Relaxed crystal structures

Cs3NbS4 (I-43m), relaxed in r2SCAN+rVV10:
{"group": "I-43m", "cell": {"a": 8.335}, "sites": [["Cs", "6b", 0, 0.5, 0.5], ["Nb", "2a", 0, 0, 0], ["S", "8c", 0.1585, 0.1585, 0.1585]]}

Cs2H(SH) (P4mm), relaxed in r2SCAN+rVV10:
{"group": "P4mm", "cell": {"a": 4.206, "c": 7.617}, "sites": [["Cs", "1b", 0.5, 0.5, 0.226], ["Cs", "1b", 0.5, 0.5, 0.7385], ["H", "1a", 0, 0, -0.0453], ["S", "1a", 0, 0, 0.4795], ["H", "1a", 0, 0, 0.6579]]}

Cs2H(SH) (I4/m), relaxed in r2SCAN+rVV10:
{"group": "I4/m", "cell": {"a": 7.869, "c": 16.819}, "sites": [["Cs", "4e", 0, 0, 0.1463], ["Cs", "4e", 0, 0, 0.3693], ["Cs", "8g", 0, 0.5, 0.1383], ["S", "8h", 0.2497, 0.245, 0], ["H", "8h", 0.077, 0.2431, 0], ["H", "8f", 0.25, 0.25, 0.25]]}

Cs2H(SH) (Amm2), relaxed in r2SCAN:
{"group": "Amm2", "cell": {"a": 4.281, "b": 4.441, "c": 15.131}, "sites": [["Cs", "2b", 0.5, 0, 0.375], ["Cs", "2b", 0.5, 0, 0.6298], ["S", "2a", 0, 0, -0.0059], ["H", "2a", 0, 0, 0.0846], ["H", "2a", 0, 0, 0.2158]]}

Cs3H2(SH) (Pmm2), relaxed in r2SCAN+rVV10:
{"group": "Pmm2", "cell": {"a": 4.124, "b": 4.372, "c": 11.006}, "sites": [["S", "1a", 0, 0, 0], ["H", "1a", 0, 0, 0.1257], ["Cs", "1d", 0.5, 0.5, 0.184], ["H", "1a", 0, 0, 0.2917], ["Cs", "1c", 0.5, 0, 0.508], ["H", "1b", 0, 0.5, 0.6155], ["Cs", "1d", 0.5, 0.5, 0.8369]]}

Cs3H(SH)2 (P4/mmm), relaxed in r2SCAN+rVV10:
{"group": "P4/mmm", "cell": {"a": 4.312, "c": 11.376}, "sites": [["H", "1a", 0, 0, 0], ["Cs", "2h", 0.5, 0.5, 0.1628], ["H", "2g", 0, 0, 0.2054], ["S", "2g", 0, 0, 0.3248], ["Cs", "1d", 0.5, 0.5, 0.5]]}

Cs3H(SH)2 (C2/m), relaxed in r2SCAN:
{"group": "C2/m", "cell": {"a": 9.897, "b": 6.174, "c": 7.292, "beta": 97}, "sites": [["H", "2a", 0, 0, 0], ["H", "4i", 0.2135, 0, 0.2106], ["S", "4i", 0.3322, 0, 0.3253], ["Cs", "2c", 0, 0, 0.5], ["Cs", "4i", 0.3355, 0, 0.8327]]}

Cs3H(SH)2 (C2/m), relaxed in r2SCAN+rVV10:
{"group": "C2/m", "cell": {"a": 9.753, "b": 6.1, "c": 7.194, "beta": 97.22}, "sites": [["H", "2a", 0, 0, 0], ["H", "4i", 0.2113, 0, 0.2088], ["S", "4i", 0.3321, 0, 0.3258], ["Cs", "2c", 0, 0, 0.5], ["Cs", "4i", 0.3355, 0, 0.8328]]}

Cs3H(SH)2 (Amm2), relaxed in r2SCAN:
{"group": "Amm2", "cell": {"a": 4.351, "b": 17.157, "c": 5.894}, "sites": [["H", "2a", 0, 0, 0], ["S", "4d", 0, 0.1684, 0.4334], ["H", "4d", 0, 0.223, 0.5989], ["Cs", "2b", 0.5, 0, 0.4402], ["Cs", "4e", 0.5, 0.1545, -0.0592]]}

Cs3H(SH)2 (C2), relaxed in r2SCAN:
{"group": "C2", "cell": {"a": 10.748, "b": 5.684, "c": 7.305, "beta": 92.18}, "sites": [["H", "2a", 0, -0.04, 0], ["S", "4c", 0.6733, 0.0081, 0.3382], ["H", "4c", 0.7246, -0.1633, 0.4451], ["Cs", "2b", 0, 0.0004, 0.5], ["Cs", "4c", 0.6532, -0.0064, 0.8518]]}

Cs3H(SH)2 (C2), relaxed in r2SCAN+rVV10:
{"group": "C2", "cell": {"a": 10.588, "b": 5.61, "c": 7.213, "beta": 92.47}, "sites": [["H", "2a", 0, -0.036, 0], ["S", "4c", 0.673, 0.0065, 0.3386], ["H", "4c", 0.7255, -0.1676, 0.4472], ["Cs", "2b", 0, -0.0003, 0.5], ["Cs", "4c", 0.6535, -0.008, 0.852]]}

Cs3H(SH)2 (P4/n), relaxed in r2SCAN+rVV10:
{"group": "P4/n", "origin": 2, "cell": {"a": 7.974, "c": 12.98}, "sites": [["H", "4d", 0, 0, 0], ["S", "8g", 0.499, 0.4935, 0.3226], ["H", "8g", 0.3288, 0.4918, 0.3226], ["Cs", "2c", 0.25, 0.25, 0.1341], ["Cs", "2c", 0.25, 0.25, 0.5126], ["Cs", "2c", 0.25, 0.25, 0.8449], ["Cs", "4f", 0.25, 0.75, 0.145], ["Cs", "2b", 0.25, 0.75, 0.5]]}

Cs3H(SH)2 (C2/m), relaxed in r2SCAN+rVV10:
{"group": "C2/m", "cell": {"a": 8.101, "b": 8.649, "c": 12.118, "beta": 87.13}, "sites": [["H", "4i", 0.2624, 0, 0.018], ["S", "4i", 0.2342, 0, 0.6674], ["H", "4i", 0.0667, 0, 0.6719], ["S", "4i", 0.7437, 0, 0.6751], ["H", "4i", 0.7562, 0, 0.5634], ["Cs", "4h", 0, 0.2596, 0.5], ["Cs", "8j", 0.0306, 0.2598, 0.1548]]}
